Relaxed crystal structures

Pr2Ti2O7 (P21), relaxed in r2SCAN:
{"group": "P2_1", "cell": {"a": 7.717, "b": 5.527, "c": 13.125, "beta": 98.52}, "sites": [["Pr", "2a", 0.1461, 0, 0.0742], ["Pr", "2a", 0.2285, 0.5979, 0.408], ["Pr", "2a", 0.2806, 0.1073, 0.6185], ["Pr", "2a", 0.3503, 0.565, 0.8824], ["Ti", "2a", 0.0316, 0.5932, 0.6194], ["Ti", "2a", 0.0737, 0.0652, 0.8207], ["Ti", "2a", 0.4154, 0.5583, 0.1743], ["Ti", "2a", 0.4722, 0.0951, 0.3783], ["O", "2a", 0.0248, 0.9064, 0.6844], ["O", "2a", 0.0396, 0.3387, 0.5181], ["O", "2a", 0.0796, 0.8008, 0.906], ["O", "2a", 0.1125, 0.3954, 0.7264], ["O", "2a", 0.1286, 0.2824, 0.9282], ["O", "2a", 0.1741, 0.6538, 0.1958], ["O", "2a", 0.2231, 0.0474, 0.392], ["O", "2a", 0.273, 0.6786, 0.5928], ["O", "2a", 0.3272, 0.0083, 0.8065], ["O", "2a", 0.3754, 0.2801, 0.1099], ["O", "2a", 0.4089, 0.7673, 0.0597], ["O", "2a", 0.4343, 0.4108, 0.3174], ["O", "2a", 0.4702, 0.3388, 0.5201], ["O", "2a", 0.4993, 0.9007, 0.2705]]}

Pr2Ti2O7 (Fd-3m), relaxed in r2SCAN:
{"group": "Fd-3m", "origin": 2, "cell": {"a": 10.381}, "sites": [["Pr", "16c", 0, 0, 0], ["Ti", "16d", 0.5, 0.5, 0.5], ["O", "8a", 0.125, 0.125, 0.125], ["O", "48f", 0.4268, 0.125, 0.125]]}
